Relaxed surfaces of Ir3Zr2In2 (R3m)

Miller indices refer to the conventional cell with roughly a = 4.5 Å, c = 22.2 Å. A slab's termination, or an adsorbate's site, needn't be the most stable one. Unless it was free, the lattice is the bulk crystal's, which may come from another functional.

A (0001) slab (4 In, 6 Ir and 4 Zr atoms), relaxed in r2SCAN with the first 6 atoms held:
14
Lattice="4.5621 0 0 -2.281 3.9509 0 0 0 28.0121" pbc="T T F"
In 2.281 1.317 11.375
Ir 0 2.634 12.102
Zr 0 0 13.163
In 0 2.634 14.85
Ir 0 0 15.888
Zr 2.281 1.317 16.651
In 0 0 7.517
Ir 2.281 1.317 8.596
Zr 0 2.634 9.27
Ir 0 0 10.365
Ir 0 2.634 17.716
In 0 0 18.731
Ir 2.281 1.317 19.464
Zr 0 2.634 20.319

A (01-15) slab (8 In, 12 Ir and 8 Zr atoms), relaxed in r2SCAN with the first 12 atoms held:
28
Lattice="4.5621 0 0 2.281 9.8679 0 0 0 25.9343" pbc="T T F"
Ir 2.281 7.671 10.716
In 4.562 6.251 11.212
Ir 2.281 4.603 11.503
Zr 4.562 2.949 11.79
Ir 2.281 1.502 12.261
In 2.281 9.717 12.549
Zr 2.281 6.703 13.385
Ir 4.562 5.035 13.658
In 2.281 3.615 14.154
Ir 4.562 1.966 14.446
Zr 2.281 0.313 14.732
Ir 2.281 8.733 15.204
Zr 4.562 1.802 7.819
In 2.281 8.549 7.856
Ir 2.281 0.265 8.027
Ir 4.562 7.287 8.665
Zr 2.281 5.598 8.884
Ir 4.562 4.035 9.28
In 2.281 2.493 9.624
Zr 4.562 9.314 10.495
In 4.562 7.092 15.451
Zr 4.562 4.022 16.325
Ir 2.281 2.367 16.602
Ir 4.562 9.313 17.208
In 4.562 1.016 17.395
Zr 2.281 7.719 17.627
Ir 4.562 6.11 17.962
In 2.281 4.581 18.31

A (01-18) slab (10 In, 15 Ir and 10 Zr atoms), relaxed in r2SCAN with the first 7 atoms held:
35
Lattice="4.5621 0 0 0 12.8459 0 0 0 24.2353" pbc="T T F"
Zr 0 1.34 12.021
Ir 2.281 3.015 12.121
Ir 2.281 6.182 12.057
In 0 10.995 12.05
Ir 2.281 12.669 12.148
In 0 4.686 12.214
Zr 0 7.869 12.174
In 0 10.946 7.251
In 0 4.683 7.428
Zr 0 7.831 7.57
Ir 2.281 12.434 7.745
Zr 0 1.172 7.828
Ir 2.281 6.268 7.755
Ir 2.281 9.55 7.759
Zr 2.281 4.562 9.72
In 2.281 1.367 9.814
Ir 0 2.993 9.778
Ir 0 6.217 9.832
Ir 0 9.392 9.84
In 2.281 7.901 9.97
Zr 2.281 11.063 9.978
Zr 2.281 10.92 14.218
In 2.281 7.771 14.28
Ir 0 2.967 14.397
Ir 0 9.437 14.431
Ir 0 12.566 14.377
In 2.281 1.446 14.466
Zr 2.281 4.64 14.471
Ir 2.281 12.377 16.44
Zr 0 1.128 16.511
Ir 2.281 6.24 16.534
Zr 0 7.866 16.546
Ir 2.281 9.502 16.493
In 0 4.697 16.578
In 0 10.938 17.113

A (11-20) slab (10 In, 15 Ir and 10 Zr atoms), relaxed in r2SCAN:
35
Lattice="7.8072 0 0 -2.6658 7.4385 0 0 0 24.1242" pbc="T T F"
In 2.531 6.471 7.239
In 0.053 2.801 7.294
Ir 5.22 1.808 7.591
Zr 5.206 4.612 7.609
Ir 7.727 0.036 7.653
Zr 2.629 0.85 7.653
Ir 0.001 5.565 7.694
Ir 1.201 1.875 9.744
Zr 6.338 0.907 9.764
In 3.79 2.788 9.769
Ir -1.301 3.723 9.774
Zr 1.343 4.699 9.751
Ir 3.909 5.581 9.753
In -1.275 6.575 9.847
Ir 7.754 0.037 12.062
Zr 2.651 0.987 12.062
Ir 5.22 1.903 12.062
In 0.112 2.839 12.062
Zr 5.036 4.624 12.062
Ir -0.1 5.556 12.062
In 2.465 6.487 12.062
Ir -1.301 3.723 14.35
In -1.275 6.575 14.278
Zr 6.338 0.907 14.36
Ir 1.201 1.875 14.38
In 3.79 2.788 14.355
Zr 1.343 4.699 14.373
Ir 3.909 5.581 14.372
Ir 0.001 5.565 16.43
Ir 7.727 0.036 16.471
Zr 2.629 0.85 16.471
Ir 5.22 1.808 16.534
Zr 5.206 4.612 16.515
In 0.053 2.801 16.83
In 2.531 6.471 16.885
